Relaxed structures from a DFT study of Mg on Si's site in free-standing monolayer MoSi2N4

They can include metastable forms and reference structures, such as a clean host or a free molecule. Learned potentials proposed many of the starting structures, and made any amorphous part.

A slab (MgMo36N144Si71, charge -2), relaxed in HSE06:
252
Lattice="17.2989 0 0 -8.6494 14.9813 0 0 0 23" pbc="T T F"
N 7.206 0.832 7.948
N 10.093 0.832 7.948
N 5.763 3.328 7.948
N 8.649 3.329 7.942
N 11.535 3.328 7.948
N 4.322 5.824 7.948
N 7.207 5.826 7.939
N 10.092 5.826 7.939
N 12.976 5.824 7.948
N -2.882 8.321 7.948
N 2.882 8.322 7.948
N 5.766 8.323 7.942
N 8.649 8.324 7.939
N 11.533 8.323 7.942
N -4.326 10.822 7.948
N 4.325 10.822 7.948
N 7.208 10.823 7.948
N 10.09 10.823 7.948
N 1.442 0.832 7.959
N 4.321 0.833 7.958
N 12.978 0.833 7.958
N 15.856 0.832 7.959
N 0 3.33 7.959
N 2.88 3.327 7.962
N 14.419 3.327 7.962
N -1.44 5.823 7.958
N 1.44 5.823 7.958
N 0 8.32 7.953
N -1.442 10.82 7.95
N 1.442 10.82 7.95
N -5.769 13.32 7.958
N -2.886 13.318 7.953
N 0 13.317 7.95
N 2.885 13.318 7.953
N 5.768 13.32 7.958
N 8.649 13.321 7.962
Si 8.649 6.658 8.449
Si 0 1.665 8.472
Si 2.879 1.664 8.482
Si 5.763 1.664 8.464
Si 8.649 1.664 8.455
Si 11.536 1.664 8.464
Si 14.42 1.664 8.483
Si -1.439 4.158 8.482
Si 1.439 4.159 8.482
Si 4.32 4.159 8.467
Si 7.206 4.161 8.453
Si 10.093 4.16 8.453
Si 12.978 4.159 8.467
Si -2.881 6.656 8.464
Si 0 6.654 8.472
Si 2.881 6.656 8.464
Si 5.764 6.657 8.453
Si 11.534 6.657 8.453
Si -4.324 9.156 8.455
Si -1.441 9.154 8.462
Si 1.441 9.154 8.462
Si 4.324 9.156 8.455
Si 7.208 9.157 8.453
Si 10.091 9.157 8.453
Si -5.768 11.656 8.464
Si -2.885 11.653 8.462
Si 0 11.652 8.461
Si 2.884 11.653 8.462
Si 5.767 11.656 8.464
Si 8.649 11.657 8.467
Si -1.443 14.15 8.462
Si 1.443 14.15 8.462
Si -7.209 14.153 8.482
Si -4.328 14.151 8.472
Si 4.328 14.151 8.472
Si 7.209 14.153 8.482
N 0 1.665 10.192
N 2.879 1.662 10.207
N 5.763 1.663 10.19
N 8.649 1.663 10.182
N 11.536 1.663 10.19
N 14.42 1.661 10.207
N -1.437 4.159 10.207
N 1.437 4.159 10.207
N 4.321 4.159 10.193
N 7.207 4.162 10.18
N 10.092 4.162 10.18
N 12.978 4.159 10.193
N -2.881 6.656 10.19
N 0 6.656 10.199
N 2.88 6.656 10.19
N 5.766 6.657 10.18
N 8.649 6.658 10.176
N 11.533 6.657 10.18
N -4.323 9.156 10.182
N -1.441 9.155 10.189
N 1.44 9.155 10.19
N 4.323 9.156 10.182
N 7.208 9.156 10.18
N 10.09 9.156 10.18
N -5.767 11.655 10.19
N -2.883 11.653 10.189
N 0 11.652 10.19
N 2.883 11.653 10.19
N 5.767 11.656 10.19
N 8.649 11.657 10.193
N -1.442 14.148 10.19
N 1.442 14.148 10.19
N -7.207 14.154 10.207
N -4.327 14.15 10.199
N 4.327 14.151 10.199
N 7.207 14.154 10.207
Mo 0 0.016 11.445
Mo 2.881 0.001 11.444
Mo 5.766 0 11.425
Mo 8.649 0 11.419
Mo 11.533 0 11.425
Mo 14.418 0.001 11.444
Mo -1.428 2.489 11.445
Mo 1.428 2.489 11.445
Mo 4.322 2.496 11.431
Mo 7.208 2.498 11.413
Mo 10.091 2.498 11.413
Mo 12.977 2.496 11.431
Mo -2.881 4.991 11.431
Mo 0 4.991 11.444
Mo 2.881 4.992 11.431
Mo 5.765 4.993 11.415
Mo 8.649 4.994 11.41
Mo 11.533 4.993 11.415
Mo -4.326 7.49 11.413
Mo -1.442 7.49 11.425
Mo 1.442 7.49 11.425
Mo 4.326 7.49 11.413
Mo 7.208 7.49 11.41
Mo 10.09 7.49 11.41
Mo -5.767 9.987 11.413
Mo -2.883 9.988 11.419
Mo 0 9.988 11.422
Mo 2.883 9.988 11.419
Mo 5.767 9.987 11.413
Mo 8.649 9.989 11.415
Mo -7.209 12.488 11.431
Mo -4.325 12.485 11.425
Mo -1.442 12.485 11.422
Mo 1.442 12.485 11.422
Mo 4.325 12.485 11.425
Mo 7.208 12.488 11.431
N 0 1.665 12.625
N 5.778 1.669 12.649
N 8.649 1.668 12.644
N 11.52 1.669 12.649
N 7.21 4.164 12.642
N 10.088 4.164 12.642
N -2.893 6.667 12.648
N 2.893 6.667 12.648
N 5.77 6.66 12.642
N 8.649 6.658 12.64
N 11.529 6.659 12.642
N -4.328 9.153 12.644
N 4.328 9.153 12.644
N 7.209 9.152 12.642
N 10.09 9.152 12.642
N -5.764 11.639 12.648
N 5.764 11.64 12.649
N 2.887 1.663 12.681
N 14.412 1.663 12.681
N -1.442 4.166 12.681
N 1.442 4.166 12.681
N 4.33 4.164 12.654
N 12.969 4.164 12.654
N 0 6.666 12.663
N -1.443 9.158 12.653
N 1.443 9.158 12.653
N -2.882 11.65 12.653
N 2.882 11.65 12.653
N 8.649 11.646 12.653
N 0 11.652 12.654
N -7.204 14.147 12.681
N -4.319 14.145 12.663
N -1.439 14.149 12.653
N 1.439 14.149 12.653
N 4.318 14.146 12.663
N 7.204 14.147 12.681
Si 2.892 1.631 14.441
Si 14.406 1.631 14.441
Si 5.784 1.665 14.382
Si 8.65 1.666 14.376
Si 11.515 1.665 14.382
Si -1.417 4.186 14.441
Si 1.417 4.186 14.441
Si 4.313 4.155 14.39
Si 7.207 4.163 14.375
Si 10.092 4.163 14.375
Si 12.986 4.155 14.39
Si -2.893 6.673 14.382
Si 0 6.662 14.405
Si 2.893 6.673 14.382
Si 5.767 6.657 14.375
Si 8.649 6.658 14.372
Si 11.532 6.657 14.375
Si -4.326 9.155 14.376
Si -1.442 9.157 14.387
Si 1.442 9.157 14.387
Si 4.326 9.155 14.376
Si 7.21 9.156 14.375
Si 10.089 9.155 14.375
Si -5.758 11.637 14.382
Si 5.758 11.637 14.382
Si -2.882 11.651 14.387
Si 0 11.652 14.387
Si 2.882 11.651 14.387
Si 8.649 11.666 14.39
Si -4.322 14.147 14.405
Si -1.44 14.149 14.387
Si 1.44 14.149 14.387
Si 4.322 14.148 14.405
Si -7.174 14.158 14.441
Si 7.174 14.158 14.441
Mg 0 1.664 14.689
N 4.389 0.828 14.894
N 7.224 0.832 14.887
N 10.075 0.832 14.887
N 12.91 0.828 14.895
N 2.89 3.333 14.9
N 5.775 3.334 14.883
N 8.649 3.333 14.879
N 11.524 3.334 14.883
N 14.408 3.333 14.901
N 4.333 5.831 14.883
N 7.211 5.828 14.88
N 10.088 5.828 14.88
N 12.965 5.831 14.883
N -1.47 5.884 14.894
N 1.47 5.884 14.894
N -2.891 8.337 14.887
N 0 8.338 14.894
N 2.891 8.337 14.887
N 5.769 8.321 14.879
N 8.649 8.319 14.879
N 11.529 8.321 14.879
N -4.317 10.806 14.887
N -1.44 10.821 14.892
N 1.44 10.821 14.892
N 4.316 10.806 14.887
N 7.208 10.81 14.883
N 10.091 10.81 14.882
N -5.73 13.263 14.894
N -2.87 13.309 14.894
N 0 13.315 14.892
N 2.87 13.309 14.895
N 5.73 13.264 14.895
N 8.649 13.309 14.901
N 1.655 0.709 15.06
N 15.643 0.709 15.061
N 0 3.575 15.06

A slab (MgMo36N144Si71, charge -1, net moment 1 μB), relaxed in HSE06:
252
Lattice="17.2989 0 0 -8.6494 14.9813 0 0 0 23" pbc="T T F"
N 1.442 0.832 7.976
N 4.32 0.833 7.973
N 7.206 0.832 7.96
N 10.093 0.832 7.96
N 12.978 0.833 7.973
N 15.857 0.832 7.976
N 0 3.33 7.976
N 2.878 3.327 7.979
N 5.763 3.328 7.962
N 8.649 3.329 7.954
N 11.536 3.328 7.962
N 14.42 3.327 7.979
N -1.44 5.822 7.973
N 1.44 5.822 7.973
N 4.322 5.823 7.962
N 7.207 5.826 7.951
N 10.092 5.826 7.951
N 12.976 5.823 7.962
N -2.882 8.321 7.96
N 0 8.32 7.964
N 2.882 8.321 7.96
N 5.766 8.323 7.954
N 8.649 8.324 7.951
N 11.533 8.323 7.954
N -4.326 10.822 7.96
N -1.442 10.82 7.961
N 1.442 10.82 7.961
N 4.326 10.822 7.96
N 7.209 10.823 7.962
N 10.09 10.823 7.962
N -5.769 13.32 7.973
N -2.886 13.318 7.964
N 0 13.317 7.961
N 2.886 13.318 7.964
N 5.769 13.32 7.973
N 8.649 13.322 7.979
Si 0 1.665 8.477
Si 2.88 1.664 8.489
Si 5.764 1.665 8.469
Si 8.649 1.664 8.46
Si 11.535 1.665 8.469
Si 14.419 1.664 8.489
Si -1.439 4.159 8.489
Si 1.439 4.159 8.489
Si 4.321 4.16 8.473
Si 7.207 4.161 8.458
Si 10.092 4.161 8.458
Si 12.977 4.16 8.473
Si -2.882 6.656 8.469
Si 0 6.656 8.477
Si 2.882 6.656 8.469
Si 5.765 6.658 8.458
Si 8.649 6.658 8.454
Si 11.533 6.658 8.458
Si -4.325 9.155 8.46
Si -1.442 9.154 8.466
Si 1.441 9.154 8.466
Si 4.324 9.155 8.46
Si 7.208 9.156 8.458
Si 10.091 9.156 8.458
Si -5.767 11.654 8.469
Si -2.884 11.653 8.466
Si 0 11.652 8.465
Si 2.884 11.653 8.466
Si 5.767 11.654 8.469
Si 8.649 11.656 8.473
Si -1.443 14.149 8.466
Si 1.442 14.149 8.466
Si -7.209 14.152 8.489
Si -4.327 14.15 8.477
Si 4.327 14.15 8.477
Si 7.208 14.152 8.489
N 0 1.665 10.204
N 2.881 1.66 10.221
N 5.765 1.663 10.199
N 8.649 1.663 10.19
N 11.534 1.663 10.199
N 14.418 1.66 10.221
N -1.436 4.162 10.221
N 1.436 4.162 10.221
N 4.319 4.158 10.203
N 7.207 4.162 10.188
N 10.092 4.162 10.188
N 12.98 4.158 10.203
N -2.881 6.658 10.199
N 0 6.659 10.207
N 2.881 6.658 10.199
N 5.766 6.657 10.188
N 8.649 6.658 10.184
N 11.533 6.657 10.188
N -4.324 9.156 10.19
N -1.441 9.156 10.196
N 1.44 9.156 10.196
N 4.323 9.156 10.19
N 7.209 9.156 10.188
N 10.09 9.156 10.188
N -5.766 11.654 10.199
N -2.882 11.653 10.196
N 0 11.652 10.196
N 2.882 11.653 10.196
N 5.765 11.654 10.199
N 8.649 11.659 10.203
N -4.324 14.149 10.207
N -1.441 14.148 10.196
N 1.441 14.148 10.196
N 4.324 14.149 10.207
N -7.205 14.154 10.221
N 7.205 14.154 10.221
Mo 5.77 -0.001 11.431
Mo 8.649 -0.001 11.425
Mo 11.529 -0.001 11.431
Mo 4.325 2.493 11.438
Mo 7.21 2.498 11.419
Mo 10.089 2.498 11.419
Mo 12.973 2.493 11.438
Mo -2.88 4.996 11.438
Mo 2.88 4.996 11.438
Mo 5.765 4.993 11.422
Mo 8.649 4.995 11.416
Mo 11.534 4.993 11.422
Mo -4.327 7.492 11.419
Mo -1.442 7.494 11.431
Mo 1.442 7.494 11.431
Mo 4.327 7.492 11.419
Mo 7.209 7.49 11.416
Mo 10.09 7.49 11.416
Mo -5.767 9.985 11.419
Mo -2.883 9.988 11.425
Mo 0 9.989 11.428
Mo 2.882 9.988 11.425
Mo 5.766 9.985 11.419
Mo 8.649 9.989 11.422
Mo -7.204 12.486 11.438
Mo -4.322 12.482 11.431
Mo -1.441 12.484 11.428
Mo 1.44 12.484 11.428
Mo 4.322 12.482 11.431
Mo 7.204 12.486 11.438
Mo 0 0.014 11.458
Mo -1.43 2.49 11.458
Mo 1.43 2.49 11.458
Mo 0 5 11.45
Mo -5.761 14.978 11.45
Mo 5.76 14.978 11.45
N 0 1.665 12.612
N 8.649 1.669 12.649
N 7.21 4.164 12.648
N 10.088 4.164 12.648
N 5.77 6.659 12.648
N 8.649 6.658 12.646
N 11.529 6.659 12.648
N -4.328 9.153 12.649
N 4.328 9.153 12.649
N 7.209 9.152 12.648
N 10.09 9.152 12.648
N 2.894 1.658 12.681
N 5.78 1.668 12.652
N 11.518 1.668 12.652
N 14.404 1.658 12.681
N -1.442 4.174 12.681
N 1.441 4.174 12.681
N 4.328 4.164 12.658
N 12.97 4.164 12.658
N -2.893 6.669 12.652
N 0 6.67 12.667
N 2.893 6.669 12.652
N -1.443 9.159 12.659
N 1.443 9.159 12.659
N -5.762 11.638 12.652
N -2.881 11.649 12.659
N 2.88 11.649 12.659
N 5.762 11.638 12.652
N 8.649 11.648 12.658
N 0 11.652 12.659
N -7.197 14.143 12.681
N -4.314 14.143 12.667
N -1.438 14.148 12.659
N 1.437 14.148 12.659
N 4.314 14.143 12.667
N 7.197 14.143 12.681
Si 2.896 1.633 14.447
Si 14.402 1.633 14.447
Si 5.786 1.666 14.389
Si 8.649 1.667 14.384
Si 11.513 1.666 14.389
Si -1.421 4.189 14.447
Si 1.42 4.189 14.447
Si 4.315 4.156 14.397
Si 7.207 4.164 14.383
Si 10.091 4.164 14.383
Si 12.984 4.156 14.397
Si -2.894 6.675 14.389
Si 0 6.664 14.412
Si 2.894 6.675 14.389
Si 5.768 6.657 14.383
Si 8.649 6.658 14.38
Si 11.53 6.657 14.383
Si -4.327 9.154 14.384
Si -1.442 9.158 14.395
Si 1.442 9.158 14.395
Si 4.327 9.154 14.384
Si 7.21 9.154 14.383
Si 10.089 9.154 14.383
Si -5.758 11.634 14.389
Si 5.757 11.634 14.389
Si -2.881 11.65 14.395
Si 0 11.652 14.394
Si 2.881 11.65 14.395
Si 8.649 11.663 14.397
Si -4.32 14.146 14.412
Si -1.439 14.148 14.395
Si 1.439 14.148 14.395
Si 4.32 14.146 14.412
Si -7.174 14.154 14.447
Si 7.173 14.154 14.447
Mg 0 1.665 14.751
N 4.388 0.828 14.892
N 7.224 0.832 14.887
N 10.075 0.832 14.887
N 12.91 0.828 14.892
N 2.889 3.333 14.898
N 5.774 3.334 14.883
N 8.649 3.333 14.881
N 11.524 3.334 14.883
N 14.409 3.333 14.898
N 4.333 5.831 14.883
N 7.211 5.828 14.882
N 10.088 5.828 14.882
N 12.966 5.831 14.883
N -1.47 5.883 14.892
N 1.47 5.883 14.892
N -2.891 8.337 14.887
N 0 8.338 14.895
N 2.891 8.337 14.887
N 5.769 8.321 14.881
N 8.649 8.319 14.882
N 11.529 8.321 14.881
N -4.317 10.806 14.887
N -1.44 10.821 14.893
N 1.44 10.821 14.893
N 4.317 10.806 14.887
N 7.208 10.81 14.883
N 10.091 10.81 14.883
N -5.731 13.264 14.892
N -2.87 13.309 14.895
N 0 13.315 14.893
N 2.87 13.309 14.895
N 5.731 13.264 14.892
N 8.649 13.31 14.898
N 1.655 0.709 15.049
N 15.644 0.709 15.049
N 0 3.576 15.049

A slab (MgMo36N144Si71), relaxed in rev-vdW-DF2:
252
Lattice="17.4158 0 0 -8.7079 15.0825 0 0 0 23" pbc="T T F"
N 7.254 0.838 7.941
N 10.162 0.838 7.941
N 5.802 3.351 7.943
N 8.708 3.351 7.935
N 11.614 3.351 7.943
N 4.351 5.863 7.943
N 7.256 5.865 7.932
N 10.16 5.865 7.932
N 13.064 5.863 7.943
N -2.902 8.377 7.941
N 0 8.376 7.945
N 2.902 8.377 7.941
N 5.805 8.379 7.934
N 8.708 8.38 7.932
N 11.611 8.379 7.934
N -4.355 10.895 7.941
N -1.452 10.893 7.941
N 1.452 10.893 7.941
N 4.355 10.895 7.941
N 7.258 10.897 7.943
N 10.158 10.897 7.943
N -2.905 13.408 7.945
N 0 13.407 7.941
N 2.905 13.408 7.945
N 1.452 0.838 7.958
N 4.349 0.839 7.955
N 13.066 0.839 7.955
N 15.964 0.838 7.958
N 2.898 3.349 7.96
N 14.518 3.349 7.96
N 0 3.352 7.958
N -1.45 5.861 7.955
N 1.45 5.861 7.955
N -5.808 13.41 7.955
N 5.808 13.41 7.955
N 8.708 13.412 7.96
Si 5.803 1.676 8.446
Si 8.708 1.676 8.437
Si 11.613 1.676 8.446
Si 4.351 4.188 8.45
Si 7.256 4.189 8.435
Si 10.16 4.189 8.435
Si 13.065 4.188 8.45
Si -2.901 6.701 8.446
Si 2.901 6.702 8.446
Si 5.805 6.703 8.435
Si 8.708 6.703 8.431
Si 11.611 6.703 8.435
Si -4.354 9.217 8.437
Si -1.451 9.216 8.442
Si 1.451 9.216 8.442
Si 4.354 9.217 8.437
Si 7.257 9.218 8.435
Si 10.159 9.218 8.435
Si -5.806 11.733 8.446
Si -2.903 11.732 8.442
Si 0 11.731 8.442
Si 2.903 11.732 8.443
Si 5.806 11.733 8.446
Si 8.708 11.735 8.45
Si -1.452 14.245 8.443
Si 1.452 14.245 8.443
Si 0 1.676 8.456
Si 2.899 1.675 8.466
Si 14.517 1.675 8.467
Si -1.449 4.187 8.466
Si 1.449 4.187 8.466
Si 0 6.701 8.453
Si -7.258 14.248 8.466
Si -4.356 14.246 8.453
Si 4.356 14.246 8.454
Si 7.257 14.248 8.466
N 0 1.676 10.196
N 2.9 1.673 10.212
N 5.804 1.674 10.19
N 8.708 1.674 10.18
N 11.612 1.674 10.19
N 14.516 1.673 10.212
N -1.447 4.188 10.212
N 1.447 4.189 10.212
N 4.349 4.187 10.193
N 7.256 4.19 10.178
N 10.16 4.19 10.178
N 13.067 4.187 10.194
N -2.9 6.703 10.19
N 0 6.705 10.197
N 2.9 6.703 10.19
N 5.805 6.702 10.178
N 8.708 6.703 10.174
N 11.611 6.702 10.178
N -4.352 9.218 10.18
N -1.45 9.218 10.186
N 1.45 9.219 10.186
N 4.352 9.218 10.18
N 7.257 9.218 10.178
N 10.158 9.218 10.178
N -5.804 11.733 10.19
N -2.901 11.731 10.186
N 0 11.731 10.186
N 2.901 11.731 10.186
N 5.804 11.733 10.19
N 8.708 11.737 10.193
N -7.255 14.249 10.212
N -4.353 14.244 10.197
N -1.451 14.243 10.186
N 1.451 14.243 10.186
N 4.353 14.244 10.197
N 7.255 14.249 10.212
Mo 8.708 -0.001 11.427
Mo 4.355 2.509 11.439
Mo 7.259 2.515 11.421
Mo 10.156 2.515 11.421
Mo 13.061 2.509 11.439
Mo -2.899 5.031 11.439
Mo 2.899 5.031 11.439
Mo 5.804 5.027 11.423
Mo 8.708 5.028 11.418
Mo 11.612 5.027 11.424
Mo -4.356 7.543 11.421
Mo -1.452 7.545 11.433
Mo 1.452 7.545 11.433
Mo 4.356 7.543 11.421
Mo 7.257 7.541 11.418
Mo 10.159 7.541 11.418
Mo -5.805 10.052 11.421
Mo -2.901 10.056 11.427
Mo 0 10.057 11.43
Mo 2.901 10.056 11.427
Mo 5.805 10.052 11.421
Mo 8.708 10.057 11.423
Mo -7.252 12.57 11.439
Mo -4.351 12.566 11.433
Mo -1.45 12.568 11.43
Mo 1.45 12.568 11.43
Mo 4.35 12.566 11.433
Mo 7.252 12.57 11.439
Mo -2.899 15.081 11.433
Mo 2.899 15.081 11.433
Mo 0 0.014 11.462
Mo -1.439 2.507 11.462
Mo 1.44 2.507 11.462
Mo 0 5.034 11.451
Mo -5.799 15.079 11.451
Mo 5.799 15.079 11.451
N 0 1.676 12.632
N 2.914 1.67 12.693
N 5.82 1.679 12.665
N 8.708 1.679 12.663
N 11.596 1.679 12.665
N 14.501 1.67 12.693
N -1.452 4.203 12.693
N 1.452 4.203 12.693
N 4.358 4.192 12.671
N 7.259 4.192 12.662
N 10.156 4.192 12.662
N 13.058 4.192 12.671
N -2.913 6.715 12.664
N 0 6.716 12.68
N 2.913 6.715 12.664
N 5.809 6.705 12.661
N 8.708 6.703 12.66
N 11.607 6.705 12.662
N -4.357 9.215 12.663
N -1.453 9.221 12.672
N 1.453 9.221 12.672
N 4.357 9.215 12.663
N 7.257 9.214 12.661
N 10.159 9.213 12.661
N -5.801 11.717 12.664
N -2.9 11.728 12.672
N 0 11.731 12.673
N 2.9 11.728 12.673
N 5.801 11.717 12.665
N 8.708 11.726 12.671
N -7.246 14.238 12.693
N -4.343 14.239 12.68
N -1.447 14.244 12.672
N 1.447 14.244 12.673
N 4.343 14.238 12.681
N 7.246 14.238 12.693
Si 5.826 1.677 14.414
Si 8.708 1.678 14.41
Si 11.59 1.677 14.415
Si 4.345 4.185 14.423
Si 7.257 4.192 14.409
Si 10.159 4.192 14.409
Si 13.071 4.184 14.424
Si -2.914 6.721 14.414
Si 0 6.709 14.438
Si 2.914 6.72 14.414
Si 5.808 6.702 14.409
Si 8.708 6.703 14.407
Si 11.608 6.702 14.409
Si -4.356 9.216 14.41
Si -1.452 9.22 14.421
Si 1.452 9.22 14.421
Si 4.356 9.216 14.41
Si 7.259 9.216 14.409
Si 10.157 9.216 14.409
Si -5.796 11.712 14.414
Si -2.901 11.729 14.421
Si 0 11.731 14.421
Si 2.901 11.729 14.421
Si 5.796 11.712 14.414
Si 8.708 11.741 14.424
Si -4.349 14.242 14.438
Si -1.449 14.244 14.421
Si 1.449 14.244 14.421
Si 4.349 14.242 14.438
Si 2.916 1.645 14.471
Si 14.499 1.645 14.472
Si -1.431 4.217 14.471
Si 1.431 4.217 14.471
Si -7.223 14.248 14.471
Si 7.223 14.248 14.472
Mg 0 1.676 14.817
N 4.417 0.834 14.913
N 7.273 0.838 14.91
N 10.143 0.838 14.91
N 12.998 0.834 14.913
N 2.909 3.355 14.92
N 5.814 3.356 14.905
N 8.708 3.355 14.904
N 11.602 3.356 14.906
N 14.506 3.355 14.92
N -1.48 5.922 14.913
N 1.48 5.922 14.913
N 4.362 5.87 14.905
N 7.26 5.867 14.905
N 10.156 5.867 14.905
N 13.054 5.87 14.905
N -2.911 8.393 14.91
N 0 8.394 14.918
N 2.911 8.393 14.91
N 5.808 8.377 14.904
N 8.708 8.375 14.905
N 11.607 8.377 14.904
N -4.346 10.879 14.91
N -1.449 10.894 14.917
N 1.449 10.894 14.917
N 4.346 10.879 14.91
N 7.256 10.883 14.905
N 10.16 10.883 14.905
N -5.771 13.353 14.913
N -2.89 13.399 14.918
N 0 13.404 14.917
N 2.89 13.399 14.919
N 5.77 13.353 14.913
N 8.708 13.4 14.92
N 1.666 0.714 15.068
N 15.75 0.714 15.068
N 0 3.599 15.068
